Relaxed structures: Fr5HBr4

In Fr5HBr4, a fraction x of the Fr atoms was replaced by Cs. Every composition used one cell of 10 atoms with 5 of these sites, and the atoms and the lattice relaxed.

Fr5HBr4 (I4/m), relaxed in optPBE-vdW (VASP):
{"group": "I4/m", "cell": {"a": 11.541, "c": 7.376}, "sites": [["Br", "8h", 0.0921, 0.6981, 0], ["Fr", "2a", 0, 0, 0], ["Fr", "8h", 0.0932, 0.7207, 0.5], ["H", "2b", 0, 0, 0.5]]}

Fr5HBr4 (I4/m), relaxed in r2SCAN+D4 (our DFT code):
{"group": "I4/m", "cell": {"a": 11.492, "c": 7.335}, "sites": [["Br", "8h", 0.0924, 0.6981, 0], ["Fr", "2a", 0, 0, 0], ["Fr", "8h", 0.0934, 0.7198, 0.5], ["H", "2b", 0, 0, 0.5]]}

Fr3Cs2HBr4 (C2/m), relaxed in PBEsol (our DFT code):
{"group": "C2/m", "cell": {"a": 15.893, "b": 7.175, "c": 11.237, "beta": 134.76}, "sites": [["Br", "4i", 0.0913, 0, 0.7854], ["Br", "4i", 0.1999, 0.5, 0.6032], ["Cs", "4i", 0.2191, 0, 0.6259], ["Fr", "2a", 0, 0, 0], ["Fr", "4i", 0.0935, 0.5, 0.8137], ["H", "2b", 0, 0.5, 0]]}

Fr2Cs3HBr4 (Cm), relaxed in PBEsol (our DFT code):
{"group": "Cm", "cell": {"a": 15.866, "b": 7.142, "c": 11.22, "beta": 134.87}, "sites": [["Br", "2a", 0.0914, 0, 0.7863], ["Br", "2a", 0.1991, 0.5, 0.6052], ["Br", "2a", 0.3031, 0, 0.4015], ["Br", "2a", 0.4041, 0.5, 0.2086], ["Cs", "2a", 0.0936, 0.5, 0.8114], ["Cs", "2a", 0.218, 0, 0.6247], ["Cs", "2a", 0.2817, 0.5, 0.3763], ["Fr", "2a", 0.0014, 0, 0.0016], ["Fr", "2a", 0.4062, 0, 0.1854], ["H", "2a", 0.0014, 0.5, 0.999]]}

Fr2Cs3HBr4 (Cm), relaxed in optPBE-vdW (VASP):
{"group": "Cm", "cell": {"a": 16.14, "b": 7.269, "c": 11.414, "beta": 134.89}, "sites": [["Br", "2a", 0.0902, 0, 0.7843], ["Br", "2a", 0.1982, 0.5, 0.6058], ["Br", "2a", 0.3041, 0, 0.4011], ["Br", "2a", 0.4057, 0.5, 0.2115], ["Cs", "2a", 0.0941, 0.5, 0.8133], ["Cs", "2a", 0.2187, 0, 0.6251], ["Cs", "2a", 0.2803, 0.5, 0.3752], ["Fr", "2a", 0.0012, 0, 0.0015], ["Fr", "2a", 0.4059, 0, 0.1842], ["H", "2a", 0.0014, 0.5, 0.9981]]}

Fr2Cs3HBr4 (Cm), relaxed in r2SCAN+D4 (our DFT code):
{"group": "Cm", "cell": {"a": 16.056, "b": 7.229, "c": 11.355, "beta": 134.87}, "sites": [["Br", "2a", 0.0902, 0, 0.7841], ["Br", "2a", 0.1982, 0.5, 0.6056], ["Br", "2a", 0.3043, 0, 0.4017], ["Br", "2a", 0.4052, 0.5, 0.2112], ["Cs", "2a", 0.0942, 0.5, 0.8128], ["Cs", "2a", 0.2182, 0, 0.6246], ["Cs", "2a", 0.2809, 0.5, 0.376], ["Fr", "2a", 0.0014, 0, 0.0017], ["Fr", "2a", 0.4059, 0, 0.1842], ["H", "2a", 0.0014, 0.5, 0.9982]]}

FrCs4HBr4 (I4/m), relaxed in PBEsol (our DFT code):
{"group": "I4/m", "cell": {"a": 11.197, "c": 7.103}, "sites": [["Br", "8h", 0.0952, 0.6957, 0], ["Cs", "8h", 0.0941, 0.7188, 0.5], ["Fr", "2a", 0, 0, 0], ["H", "2b", 0, 0, 0.5]]}

Cs5HBr4 (I4/m), relaxed in PBEsol (our DFT code):
{"group": "I4/m", "cell": {"a": 11.127, "c": 7.111}, "sites": [["Br", "8h", 0.0936, 0.6992, 0], ["Cs", "2a", 0, 0, 0], ["Cs", "8h", 0.093, 0.7192, 0.5], ["H", "2b", 0, 0, 0.5]]}

Cs5HBr4 (I4/m), relaxed in optPBE-vdW (VASP):
{"group": "I4/m", "cell": {"a": 11.321, "c": 7.232}, "sites": [["Br", "8h", 0.0923, 0.6983, 0], ["Cs", "2a", 0, 0, 0], ["Cs", "8h", 0.0934, 0.72, 0.5], ["H", "2b", 0, 0, 0.5]]}
